Relaxed point defects in K2CdGeTe4 (I-42m)

Each is one defect in a periodic cell, named by the atoms that it adds and removes. Nearby atoms may have rearranged, and its site needn't be the most stable one. Unless it was free, the lattice is the bulk crystal's, which may come from another functional.

Ge in place of one K atom (Cd6Ge7K11Te24, charge +1), relaxed in r2SCAN:
48
Lattice="-8.6481 8.6481 0 8.6481 8.6481 0 4.3241 4.3241 -10.9127" pbc="T T T"
Ge 4.215 7.422 -10.892
K 8.539 12.905 -10.891
Cd 4.23 21.138 -10.9
Ge 8.568 8.683 -10.838
Te 1.595 7.179 -9.417
Te -1.343 10.084 -9.367
Te 7.091 10.112 -9.248
Te 1.388 15.891 -9.233
Te 5.641 5.76 -9.106
Te 5.786 14.451 -8.983
Te 2.841 11.605 -8.855
Te 11.404 11.442 -8.752
K 4.318 8.751 -7.457
Ge 4.209 4.388 -7.267
Cd 0.012 8.683 -7.303
K 0.023 13.106 -7.277
Ge 4.337 13.056 -7.291
K 4.441 17.302 -7.276
Cd 8.568 8.716 -7.225
K 8.585 13.042 -7.215
Te 2.843 5.891 -5.654
Te 5.784 11.571 -5.692
Te -2.857 11.665 -5.715
Te 2.91 14.525 -5.653
Te 1.48 10.198 -5.398
Te -1.386 7.241 -5.255
Te 10.135 10.172 -5.282
Te 7.194 7.289 -5.083
Cd 4.214 4.334 -3.653
K -4.252 8.697 -3.667
Ge 0.085 8.746 -3.692
K 4.275 8.779 -3.708
Cd 4.324 13.004 -3.674
K 0.054 13.006 -3.646
Ge 0.153 17.344 -3.6
K 0.016 4.393 -3.452
Te 1.506 7.281 -2.077
Te -1.402 10.159 -2.073
Te 1.575 15.828 -2.007
Te 7.272 10.049 -1.852
Te -2.752 5.783 -1.734
Te 5.694 5.727 -1.648
Te 2.944 11.522 -1.606
Te 2.776 2.842 -1.505
Ge -4.193 4.366 -0.108
K -4.153 8.642 -0.043
Cd -0.024 8.58 -0.037
K -0.026 12.853 -0.005

Ge in place of one Cd atom (Cd5Ge7K12Te24, charge +2), loosely relaxed in r2SCAN:
48
Lattice="-8.6481 8.6481 0 8.6481 8.6481 0 4.3241 4.3241 -10.9127" pbc="T T T"
Ge 4.312 4.317 -10.83
Ge 0.02 17.31 -10.788
Te 1.469 7.201 -9.406
Te -1.433 10.116 -9.404
Te 5.73 5.734 -9.169
Te 7.225 10.092 -9.144
Te 1.45 15.867 -9.144
Te 11.602 11.614 -9.023
Te 5.783 14.421 -9.022
Te 2.878 11.524 -8.902
Cd -0.05 8.588 -7.368
K 4.25 8.659 -7.311
K 0.012 12.903 -7.309
Ge 4.358 13 -7.337
K 8.627 13.061 -7.315
K 4.415 17.275 -7.316
Ge -4.276 13.018 -7.243
Cd -0.053 17.234 -7.12
Te 2.903 5.776 -5.651
Te -2.872 11.544 -5.656
Te 5.803 11.522 -5.715
Te 2.879 14.452 -5.721
Te 1.442 10.092 -5.426
Te -1.467 7.182 -5.295
Te 1.452 18.732 -5.135
Te -1.462 15.823 -4.999
Ge 0.018 8.665 -3.745
Cd 4.266 12.917 -3.739
K -0.058 4.332 -3.637
K -4.306 8.598 -3.631
K 4.276 8.732 -3.646
Cd -4.368 12.921 -3.565
K 0.084 12.919 -3.642
Ge 0.023 17.312 -3.487
Te 1.458 7.209 -2.122
Te -1.437 10.111 -2.122
Te -2.876 5.766 -1.789
Te 7.266 10.042 -1.659
Te 1.39 15.911 -1.651
Te 2.855 11.506 -1.65
Te -2.889 14.403 -1.587
Te -5.782 11.506 -1.46
Cd -0.033 8.616 -0.084
Ge 4.351 12.991 -0.115
K 0.027 4.582 -0.024
K 4.131 8.578 -0.027
K -4.063 8.671 -0.021
K -0.061 12.786 -0.023

Ge in place of one Cd atom (Cd5Ge7K12Te24, charge +1, atomic moments summing to 0.6 μB), loosely relaxed in r2SCAN:
48
Lattice="-8.6481 8.6481 0 8.6481 8.6481 0 4.3241 4.3241 -10.9127" pbc="T T T"
Ge 12.933 12.932 -10.869
Ge 0.021 17.314 -10.853
Te 1.465 7.212 -9.344
Te -1.432 10.115 -9.344
Te 7.214 10.09 -9.21
Te 1.44 15.856 -9.21
Te 5.742 5.741 -9.087
Te 5.777 14.417 -8.991
Te 2.872 11.517 -8.876
Te 2.876 20.168 -8.918
Cd -0.046 8.601 -7.331
K 4.283 8.635 -7.302
K -0.005 12.924 -7.298
Ge -4.303 12.991 -7.283
Ge 4.35 12.994 -7.305
K 8.635 13.036 -7.295
K 4.393 17.278 -7.295
Cd -0.049 17.242 -7.179
Te 2.902 5.783 -5.675
Te -2.863 11.549 -5.675
Te 5.798 11.524 -5.678
Te 2.881 14.448 -5.681
Te 1.46 10.096 -5.386
Te -1.46 7.189 -5.254
Te 1.462 18.75 -5.223
Te -1.458 15.83 -5.083
Ge 0.03 8.673 -3.704
Cd 4.274 12.923 -3.689
K -0.016 4.329 -3.629
K -4.309 8.637 -3.632
K 4.318 8.706 -3.626
Cd -4.366 12.928 -3.61
K 0.057 12.961 -3.629
Ge 0.034 17.322 -3.548
Te 1.464 7.208 -2.077
Te -1.43 10.118 -2.08
Te 7.238 10.088 -1.826
Te 1.439 15.877 -1.819
Te -2.872 5.774 -1.741
Te 5.765 5.765 -1.637
Te 2.859 11.511 -1.607
Te -5.78 11.513 -1.521
Ge -4.298 4.348 -0.06
Cd -0.038 8.609 -0.054
K 0.003 4.482 -0.019
K 4.215 8.606 -0.001
K -4.162 8.652 -0.017
K -0.042 12.865 -0.001

One K vacancy (Cd16Ge16K31Te64, charge -1), relaxed in r2SCAN:
127
Lattice="-17.2962 0 0 0 -17.2962 0 -8.6481 -8.6481 14.5503" pbc="T T T"
K -12.962 -17.296 0.014
Cd 0.001 -17.272 -0.001
Ge -12.952 -12.972 0.001
K -8.644 -12.988 0
Ge -4.335 -12.973 0.003
K -4.346 -8.635 0.012
K -8.644 -4.338 0.004
Ge -4.329 -4.318 0.001
Cd -8.637 -0.002 0
Te -2.898 -14.456 1.598
Te -11.498 -14.421 1.634
Te -14.383 -11.485 1.6
Te -5.794 -11.525 1.632
Te -11.504 -5.779 1.629
Te -2.882 -5.767 1.632
Te -14.397 -2.875 1.631
Te -5.785 -2.867 1.627
Te -15.775 -15.916 1.997
Te -7.189 -15.85 2.015
Te -10.096 -10.082 2.021
Te -1.515 -10.03 1.992
Te -15.856 -7.178 2.017
Te -7.201 -7.179 2.021
Te -10.08 -1.466 2.021
Te -1.436 -1.466 2.026
K -17.301 -12.972 3.137
Ge -17.241 -17.326 3.627
K -12.952 -17.331 3.648
Ge -8.631 -17.305 3.647
K -4.302 -17.297 3.63
K -8.65 -12.975 3.639
Cd -4.314 -13.01 3.614
Cd -12.969 -12.927 3.616
K -12.989 -8.672 3.638
Ge -17.345 -8.616 3.622
Ge -8.647 -8.635 3.652
K -4.346 -8.641 3.658
K -17.301 -4.322 3.654
Cd -12.954 -4.325 3.65
K -8.658 -4.327 3.701
Cd -4.333 -4.317 3.651
Te -18.701 -15.831 5.212
Te -15.878 -10.107 5.203
Te -15.832 -18.778 5.294
Te -7.175 -18.749 5.273
Te -10.087 -15.857 5.275
Te -7.194 -10.083 5.282
Te -18.757 -7.169 5.294
Te -10.103 -7.187 5.276
Te -20.162 -20.152 5.649
Te -14.394 -14.435 5.621
Te -20.182 -11.507 5.615
Te -11.502 -20.195 5.685
Te -5.778 -14.423 5.661
Te -11.503 -11.517 5.657
Te -14.422 -5.787 5.651
Te -5.784 -5.749 5.683
K -17.301 -12.987 7.108
Ge -21.609 -21.594 7.294
K -21.605 -17.274 7.274
Cd -17.299 -17.274 7.261
K -12.961 -17.312 7.276
Cd -8.645 -17.318 7.293
Ge -12.957 -12.993 7.26
K -8.644 -12.985 7.282
Ge -4.32 -12.947 7.258
Cd -17.283 -8.67 7.256
K -12.994 -8.661 7.265
Cd -8.637 -8.618 7.297
K -4.342 -8.627 7.283
Ge -12.971 -4.352 7.297
K -17.295 -4.335 7.275
K -8.646 -21.632 7.431
Te -14.426 -20.165 8.892
Te -5.749 -20.153 8.937
Te -20.144 -14.398 8.871
Te -11.519 -14.442 8.904
Te -14.431 -11.541 8.872
Te -5.77 -11.509 8.903
Te -20.154 -5.774 8.893
Te -11.541 -5.796 8.94
Te -10.055 -18.761 9.344
Te -18.739 -18.736 9.28
Te -15.829 -15.839 9.276
Te -7.181 -15.82 9.263
Te -18.752 -10.101 9.282
Te -10.111 -10.118 9.264
Te -15.842 -7.206 9.267
Te -7.229 -7.182 9.347
Cd -21.613 -21.653 10.935
K -17.307 -21.615 10.908
Cd -12.971 -21.578 10.935
K -21.58 -17.289 10.904
Ge -17.28 -17.291 10.903
K -12.951 -17.325 10.924
Ge -8.592 -17.272 10.929
Cd -21.597 -12.969 10.901
K -17.299 -12.97 10.866
Cd -12.979 -12.972 10.901
K -8.655 -12.969 10.904
K -12.987 -8.676 10.909
Ge -8.695 -8.677 10.932
K -21.64 -8.649 10.924
Ge -17.295 -8.65 10.901
K -8.654 -21.623 11.419
Te -18.74 -24.498 12.536
Te -15.836 -18.742 12.535
Te -18.732 -15.835 12.527
Te -10.082 -15.829 12.529
Te -24.5 -10.117 12.532
Te -15.847 -10.11 12.526
Te -10.171 -24.564 12.553
Te -24.418 -18.687 12.552
Te -23.042 -23.09 12.948
Te -14.437 -23.068 12.922
Te -20.138 -20.172 12.922
Te -11.553 -20.141 12.949
Te -23.05 -14.418 12.918
Te -14.428 -14.423 12.926
Te -20.147 -11.518 12.921
Te -11.533 -11.519 12.914
Cd -25.936 -17.324 14.546
K -21.599 -17.282 14.541
Cd -17.288 -17.289 14.549
Ge -21.599 -12.975 14.548
K -8.645 -12.992 14.544
K -12.997 -8.652 14.537
